Relaxed structures from a DFT study of the aqueous cleavage of the Si-Si bond of SiH(OH)2-SiH3 (a cluster model of silicon) by OH⁻; 3 further explicit waters

They can include metastable forms and fragments. Learned potentials proposed many of the starting structures.

The reactants' complex (13 H, 6 O and 2 Si atoms, charge -1, singlet), relaxed in B3LYP-D4 in a continuum of water:
21
pbc="F F F"
O -1.283 0.374 1.073
Si -0.038 -0.229 1.882
O 1.352 0.693 1.767
Si 0.484 -2.421 1.146
O 1.582 1.797 -0.746
O -0.935 2.74 -0.038
O -1.69 -0.632 -1.299
O 0.791 -0.314 -2.373
H -1.572 -0.232 -0.373
H -0.266 -0.289 3.362
H 1.543 1.052 0.864
H 1.483 -3.085 2.036
H -0.711 -3.315 1.114
H 1.067 -2.44 -0.227
H -1.116 1.85 0.403
H -1.563 2.792 -0.774
H 0.715 2.247 -0.602
H -2.353 -0.079 -1.737
H -0.127 -0.45 -2.016
H 1.273 -1.113 -2.108
H 1.362 1.052 -1.355

The products' complex (13 H, 6 O and 2 Si atoms, charge -1, singlet), relaxed in B3LYP-D4 in a continuum of water:
21
pbc="F F F"
O 0.903 -0.814 1.555
Si -0.7 -1.229 1.427
O -1.581 -0.139 0.675
Si 1.613 -0.267 -1.878
O 1.501 1.873 1.579
O -0.92 2.359 0.464
O -0.701 -2.737 0.708
O -2.418 -0.539 -1.799
H 1.51 2.255 2.469
H -1.207 -1.548 2.788
H -1.192 1.381 0.528
H 2.843 -0.428 -1.067
H 1.993 -0.117 -3.307
H 0.873 0.939 -1.445
H -0.801 2.526 -0.483
H 0.756 -1.469 -1.737
H 1.129 0.147 1.597
H -1.795 -1.162 -2.198
H -0.361 -2.786 -0.198
H 0.638 2.165 1.18
H -2.082 -0.412 -0.859

An intermediate (13 H, 6 O and 2 Si atoms, charge -1, singlet), relaxed in B3LYP-D4 in a continuum of water:
21
pbc="F F F"
O 0.296 1.856 1.126
Si 0.112 0.154 1.275
O 1.279 -0.712 2.172
Si -1.729 -0.928 0.252
O 1.477 -2.703 -0.813
O -0.737 2.885 -1.263
O 0.292 0.657 -2.663
O 1.119 -0.068 -0.199
H -0.116 2.324 1.867
H -0.782 0.335 2.551
H 1.049 -0.753 3.111
H -2.926 -0.033 0.345
H -1.668 -1.385 -1.171
H -2.093 -2.138 1.056
H 1.682 -3.141 0.026
H -0.465 2.169 -1.877
H -0.378 2.581 -0.399
H 0.589 0.344 -1.766
H -0.373 0.01 -2.944
H 2.014 0.297 -0.116
H 1.357 -1.749 -0.571

An intermediate (13 H, 6 O and 2 Si atoms, charge -1, singlet), relaxed in B3LYP-D4 in a continuum of water:
21
pbc="F F F"
O 0.761 1.3 1.623
Si -0.831 1.117 1.991
O -1.791 1.885 0.899
Si 2.224 -1.324 0.114
O -1.542 0.722 -1.553
O 1.097 1.226 -1.828
O -1.235 -0.468 2.131
O -1.402 -1.726 -0.265
H -0.594 0.927 -1.777
H -1.066 1.769 3.288
H -1.781 1.546 -0.031
H 3.484 -1.765 -0.617
H 1.316 -2.453 -0.381
H 2.548 -1.929 1.473
H 1.505 0.967 -2.669
H 1.212 0.613 1.055
H -2.064 0.946 -2.338
H -1.502 -0.927 -0.833
H -1.32 -0.994 1.291
H 1.463 0.584 -1.161
H -0.483 -2.016 -0.414
